Relaxed crystal structures

Hf3Zn3N (Fd-3m), relaxed in PBEsol:
{"group": "Fd-3m", "origin": 2, "cell": {"a": 11.868}, "sites": [["Hf", "48f", 0.4383, 0.125, 0.125], ["Zn", "16c", 0, 0, 0], ["Zn", "32e", 0.2065, 0.2065, 0.2065], ["N", "16d", 0.5, 0.5, 0.5]]}

Hf2Cu2Ga3 (I4/mmm), relaxed in r2SCAN:
{"group": "I4/mmm", "cell": {"a": 3.069, "c": 23.695}, "sites": [["Ga", "2a", 0, 0, 0], ["Cu", "4e", 0, 0, 0.4417], ["Hf", "4e", 0, 0, 0.1351], ["Ga", "4e", 0, 0, 0.2862]]}
